Relaxed structures: amorphous Fe79B8P7Co6

A learned potential made each cell by melting and quenching, and DFT then relaxed it at 0 K.

A cell of the glass, with its volume free (B7Co6Fe77P7), relaxed in r2SCAN:
97
Lattice="10.3543 0 0 0 10.3543 0 0 0 10.3543" pbc="T T T"
Fe 5.643 5.814 0.201
Fe 7.35 9.464 0.446
Fe 1.935 3.129 0.62
B 2.99 8.76 0.643
Fe 1.813 0.12 0.743
Co 9.309 7.829 0.688
P 3.737 1.596 0.785
Fe 8.271 5.329 0.754
Fe 5.963 1.32 0.968
Fe 2.87 5.562 0.999
Fe 0.489 5.681 1.204
Fe 9.545 3.392 1.428
Fe 8.499 0.947 1.774
Fe 6.932 3.333 1.755
Fe 4.265 3.624 1.83
Fe 7.014 7.334 1.921
Fe 4.506 7.652 1.853
Fe 0.45 1.495 2.143
Fe 1.912 7.794 2.144
Fe 10.34 9.324 2.167
Fe 3.653 9.911 2.299
P 5.68 5.423 2.404
Fe 6.006 9.761 2.57
Fe 9.368 6.901 2.78
Fe 2.685 1.746 2.864
B 9.87 4.865 2.917
Fe 1.562 3.899 2.994
Fe 8.175 9.165 3.142
Fe 4.967 1.763 3.251
Fe 3.569 5.608 3.317
Fe 7.755 5.015 3.401
Fe 7.237 1.699 3.71
Fe 1.069 6.107 3.746
Fe 9.329 3.003 3.787
Fe 1.596 10.046 3.779
B 4.683 8.824 3.857
Fe 9.483 0.454 4.074
Fe 5.668 7.017 4.078
Fe 5.679 3.991 4.305
Fe 2.937 7.811 4.274
P 0.928 1.919 4.448
Fe 3.848 0.187 4.748
Fe 7.902 7.409 4.652
Fe 0.095 8.19 4.723
Fe 3.462 3.216 4.874
B 2.41 5.133 4.929
Co 9.429 5.53 4.95
Fe 6.299 9.782 5.041
Fe 0.845 3.917 5.533
Fe 7.764 3.426 5.622
Fe 4.31 5.846 5.629
Co 7.997 1.024 5.841
Fe 5.482 1.763 5.92
Fe 6.935 5.591 6.021
Fe 4.5 8.416 6.009
P 2.193 9.202 6.015
Fe 0.217 0.016 6.107
Fe 8.491 9.167 6.169
Fe 2.201 1.46 6.279
Fe 1.015 6.292 6.314
Fe 9.873 2.235 6.778
Fe 8.981 6.963 6.839
Fe 2.777 4.617 6.938
Fe 6.546 7.773 6.909
Co 5.423 3.952 7.05
Fe 9.387 4.625 7.221
Fe 4.051 0.098 7.339
Fe 2.84 7.37 7.395
P 3.707 2.59 7.452
B 7.383 4.16 7.597
Fe 7.218 2.16 7.705
Fe 0.353 8.454 7.75
Fe 6.388 10.022 7.891
Fe 4.888 6.161 8.014
Fe 8.914 0.306 8.072
Fe 1.359 3.202 8.156
B 4.537 8.509 8.18
P 0.83 0.629 8.261
Fe 7.292 5.946 8.555
Fe 8.281 8.416 8.693
Co 5.219 1.73 8.846
Fe 2.45 9.311 8.873
Fe 1.773 5.69 8.95
Fe 2.705 1.459 9.145
Fe 9.655 6.35 9.165
Co 8.541 3.704 9.257
Fe 3.807 4.25 9.345
Fe 5.986 8.007 9.5
Fe 6.28 3.703 9.633
P 0.183 4.28 9.831
Fe 3.66 7.295 9.801
Fe 7.818 1.472 9.891
Fe 10.316 1.948 9.908
Fe 4.549 9.916 10.049
Fe 1.171 7.802 10.225
Fe 9.905 9.985 10.226
B 7.622 7.1 10.257

A cell of the glass, with its volume free (B9Co6Fe80P7), relaxed in r2SCAN:
102
Lattice="10.4837 0 0 0 10.4837 0 0 0 10.4837" pbc="T T T"
P 0.75 1.353 0.03
Fe 2.346 2.892 0.306
Fe 3.053 0.193 0.416
Fe 0.139 4.41 0.36
Fe 8.388 6.418 0.384
Co 9.551 0.175 0.848
Fe 8.073 4.076 0.839
Fe 2.298 7.983 0.806
Fe 4.798 1.915 0.97
Fe 6.083 6.142 0.952
P 6.956 8.5 0.98
Co 4.798 8.217 1.173
Fe 3.614 5.578 1.46
Fe 10.392 8.315 1.518
Fe 7.504 1.532 1.557
B 3.73 3.512 1.726
Fe 5.875 3.961 1.816
Fe 10.105 2.515 1.855
Co 1.177 6.24 2.033
Fe 5.56 0.044 2.14
Fe 1.172 0.131 2.058
Fe 8.294 9.544 2.41
Fe 9.645 5.124 2.487
B 7.39 5.232 2.507
Fe 1.68 3.952 2.568
Fe 3.38 9.647 2.723
Fe 3.18 1.661 2.765
Fe 7.711 7.187 2.795
P 3.536 7.398 2.811
Fe 7.997 3.275 3.128
B 1.031 1.888 3.289
Fe 5.435 6.13 3.327
B 10.302 9.494 3.296
Fe 5.696 2.249 3.388
Fe 1.55 8.265 3.542
Fe 4.11 4.05 3.635
Fe 5.913 8.686 3.615
Fe 9.814 7.436 3.703
Fe 9.558 0.946 3.763
Fe 7.085 0.537 4.074
Fe 10.231 3.303 4.31
Fe 2.753 5.778 4.315
Fe 1.71 0.162 4.501
Fe 4.513 0.274 4.487
Fe 8.366 5.295 4.583
B 4.144 2.313 4.745
Fe 2.154 2.757 4.737
Fe 0.486 5.563 4.733
Fe 8.171 9.007 4.784
Co 6.2 4.351 4.974
Fe 4.1 7.745 5.018
B 4.679 5.742 5.264
Fe 8.061 2.729 5.395
Fe 6.827 7.094 5.416
Co 10.367 9.32 5.351
Co 5.882 1.826 5.849
Fe 1.59 7.71 5.973
Fe 3.992 3.933 6.084
Fe 9.391 7.011 6.08
P 3.353 9.587 6.055
Fe 5.945 9.552 6.109
Fe 8.197 0.549 6.283
Fe 0.162 1.712 6.356
Fe 1.465 4.07 6.455
Fe 3.305 1.496 6.568
Fe 9.587 4.314 6.627
P 7.403 4.557 6.979
Fe 3.027 5.958 7.022
B 9.884 10.173 6.968
Fe 5.602 5.87 7.115
Fe 1.448 10.044 7.165
B 6.462 7.769 7.3
Fe 8.096 9.024 7.45
Fe 4.417 8.017 7.465
Fe 5.569 3.245 7.775
Fe 0.537 5.872 7.816
Fe 6.106 0.732 7.901
Fe 8.176 2.378 7.859
Fe 10.362 8.342 7.934
Fe 8.266 6.695 8.191
Fe 3.799 10.221 8.199
Fe 2.887 3.472 8.285
B 4.342 4.885 8.29
Fe 0.353 3.135 8.568
Fe 2.117 7.682 8.603
Fe 9.903 0.53 8.703
Fe 1.979 1.299 8.673
Fe 8.861 4.535 9.054
P 4.296 1.789 9.184
Fe 6.471 5.121 9.33
Fe 6.318 7.997 9.322
Fe 4.286 6.489 9.586
Fe 7.716 0.213 9.713
P 3.914 8.673 9.721
Fe 6.617 2.491 9.894
Fe 2.173 5.381 9.855
Fe 8.912 8.651 9.925
Fe 0.951 9.497 9.936
Fe 0.161 6.876 10.024
Fe 9.091 2.324 10.119
Fe 4.457 4.022 10.208
Fe 5.457 10.377 10.227

A cell of the glass, with its volume free (B7Co6Fe77P7), relaxed in r2SCAN:
97
Lattice="10.3397 0 0 0 10.3397 0 0 0 10.3397" pbc="T T T"
Fe 2.436 6.97 0.158
Fe 7.32 9.327 0.191
Co 1.724 0.599 0.316
Fe 7.99 6.953 0.345
Fe 10.157 3.504 0.51
Fe 5.591 7.325 0.459
Fe 9.704 9.538 0.483
Fe 4.223 9.294 0.566
Fe 3.988 5.312 0.726
Fe 5.195 3.222 0.898
Fe 2.603 2.859 1.091
Fe 7.853 2.869 1.509
Fe 1.449 5.07 1.462
Co 6.685 5.068 1.545
Fe 0.048 7.265 1.581
B 3.784 7.534 1.576
Co 9.234 5.159 1.712
Fe 2.004 8.935 1.744
Fe 0.025 1.417 1.755
P 3.425 0.648 1.879
B 8.523 8.568 1.921
Fe 8.124 0.41 1.967
Fe 5.709 0.827 2.198
Fe 6.459 8.671 2.302
Co 5.196 6.595 2.673
Fe 3.91 4.521 2.91
Fe 2.538 6.599 2.895
Fe 10.242 9.489 2.932
Fe 8.029 6.704 3.036
Fe 0.967 3.338 3.125
Fe 5.953 3.15 3.226
Fe 4.109 8.894 3.167
Fe 1.732 0.656 3.395
B 0.923 7.666 3.37
Fe 8.504 4.036 3.586
Fe 3.583 2.253 3.67
Fe 0.21 5.617 3.665
P 7.381 1.52 3.888
Fe 8.141 9.419 3.989
Fe 9.61 1.676 4.133
Fe 6.314 5.261 4.232
Fe 5.892 10.091 4.473
Fe 6.338 7.687 4.58
Fe 2.084 8.752 4.604
Fe 9.724 7.588 4.73
Fe 4.024 6.572 4.811
Co 2.373 4.358 4.859
Fe 3.644 0.256 5.182
P 4.611 4.145 5.161
B 4.511 8.612 5.175
Fe 1.45 2.113 5.324
Fe 10.191 10.038 5.284
Fe 5.6 1.953 5.407
Fe 10.111 3.977 5.492
Fe 8.124 5.679 5.64
Fe 1.599 6.405 5.594
Fe 7.804 3.106 5.734
Fe 7.852 0.589 6.042
Fe 8.098 8.198 6.428
Fe 3.572 2.663 6.536
Fe 1.774 0.101 6.64
Fe 5.816 6.565 6.685
Fe 3.218 8.148 6.682
Fe 5.846 9.279 6.736
Fe 0.62 8.344 6.873
Fe 9.932 1.728 6.999
Fe 9.992 6.061 7.035
Co 5.984 4.146 7.056
Fe 3.636 5.377 7.077
B 9.409 9.789 7.139
Fe 1.428 4.049 7.179
Fe 3.985 0.204 7.529
Fe 5.762 1.686 7.819
P 7.885 2.188 7.901
Fe 7.886 5.814 8.23
Fe 1.815 6.658 8.161
Fe 9.337 3.928 8.329
Fe 2.454 1.742 8.371
Fe 7.846 10.246 8.357
Fe 6.762 7.871 8.621
Fe 9.18 8.066 8.592
Fe 4.312 7.588 8.655
Fe 0.332 10.328 8.722
Fe 2.544 9.285 8.94
Fe 4.129 3.511 8.957
P 0.569 2.418 9.08
Fe 5.638 5.535 9.137
B 3.466 5.672 9.103
P 5.54 9.819 9.055
Fe 6.961 3.571 9.43
Fe 1.879 4.388 9.527
Fe 10.164 5.891 9.739
P 0.749 8.154 9.751
Fe 8.995 1.466 9.948
Fe 4.118 1.18 10.019
Fe 6.556 1.325 10.206
B 8.363 4.805 10.241

A cell of the glass, with its volume free (B9Co6Fe81P7), relaxed in r2SCAN:
103
Lattice="10.5519 0 0 0 10.5519 0 0 0 10.5519" pbc="T T T"
Fe 4.024 2.318 0.318
Fe 9.74 8.481 0.254
B 7.677 8.628 0.537
Fe 5.61 5.713 0.608
Fe 1.788 7.222 0.571
Co 1.136 9.722 0.729
Fe 8.755 2.438 0.797
Fe 8.877 10.418 1.206
B 5.421 0.987 1.307
Fe 4.084 7.745 1.309
Fe 3.475 0.104 1.398
Fe 0.546 1.285 1.438
Fe 10.123 6.28 1.424
Fe 6.152 3.346 1.514
P 1.449 4.984 1.468
Fe 6.091 9.419 1.54
Fe 7.962 5.042 1.716
Fe 2.282 2.858 2.106
Fe 7.949 7.583 2.242
Co 7.225 1.277 2.332
Fe 10.319 3.627 2.291
Fe 3.782 4.768 2.367
P 2.078 9.047 2.518
B 9.393 1.5 2.683
Fe 10.395 8.225 2.732
Fe 4.546 2.258 2.833
Fe 5.198 6.588 3.153
Fe 0.222 10.455 3.28
Fe 5.443 0.204 3.406
Fe 2.643 6.929 3.442
Fe 4.087 8.919 3.42
Fe 8.29 9.743 3.425
Fe 8.227 3.233 3.458
Fe 9.502 5.61 3.603
Fe 2.808 0.657 3.838
Fe 1.405 4.851 3.842
P 7.273 6.008 3.878
B 6.346 2.118 3.964
Fe 0.785 2.182 4.024
Fe 5.863 4.175 4.003
Fe 6.332 8.489 4.274
Fe 3.141 3.158 4.472
B 10.12 3.812 4.531
P 0.521 7.079 4.612
Fe 9.216 1.272 4.766
Fe 8.699 7.478 4.923
Fe 1.87 9.055 4.928
Fe 3.984 5.33 5.049
B 0.91 0.405 5.168
Fe 7 0.368 5.188
Fe 9.797 9.574 5.445
Fe 4.124 7.666 5.513
Fe 4.928 1.963 5.556
Fe 4.551 10.05 5.639
Fe 7.297 2.599 5.736
Fe 7.943 4.872 5.858
Fe 10.298 5.404 5.903
Fe 1.358 3.575 5.956
Fe 6.294 6.7 6.032
Fe 2.102 6.265 6.224
Fe 2.591 1.156 6.254
Fe 9.555 3.052 6.496
Fe 7.56 9.096 6.475
Co 5.563 4.207 6.621
Fe 0.426 7.889 6.841
Fe 3.294 4.216 7.215
Co 8.77 6.877 7.226
Fe 2.705 8.78 7.236
Fe 0.706 10.357 7.18
Fe 8.859 0.767 7.295
Fe 6.356 0.618 7.637
B 0.223 6.105 7.651
Fe 5.337 8.774 7.653
Fe 0.859 2.029 7.871
Fe 4.384 6.478 7.861
P 4.001 10.542 7.921
Fe 7.197 2.979 8.008
Fe 4.592 2.098 8.165
Fe 9.052 4.839 8.204
Fe 6.701 5.559 8.236
Fe 0.933 4.385 8.326
P 7.211 7.82 8.34
Fe 9.362 9.011 8.265
Fe 2.148 6.638 8.66
Co 9.459 2.704 8.99
P 2.775 3.033 9.028
Fe 1.051 8.879 9.127
B 8.099 1.231 9.192
Fe 5.064 4.089 9.384
Fe 2.301 0.666 9.485
Fe 10.45 6.664 9.513
Fe 7.412 9.861 9.468
Fe 10.177 0.476 9.642
Fe 3.437 8.685 9.612
B 3.903 6.693 10.038
Co 4.999 10.457 10.01
Fe 6.402 1.807 10.135
Fe 7.444 4.172 10.095
Fe 5.786 7.879 10.086
Fe 8.099 6.638 10.213
Fe 1.063 2.874 10.439
Fe 2.965 4.913 10.4
Fe 9.86 4.501 10.515
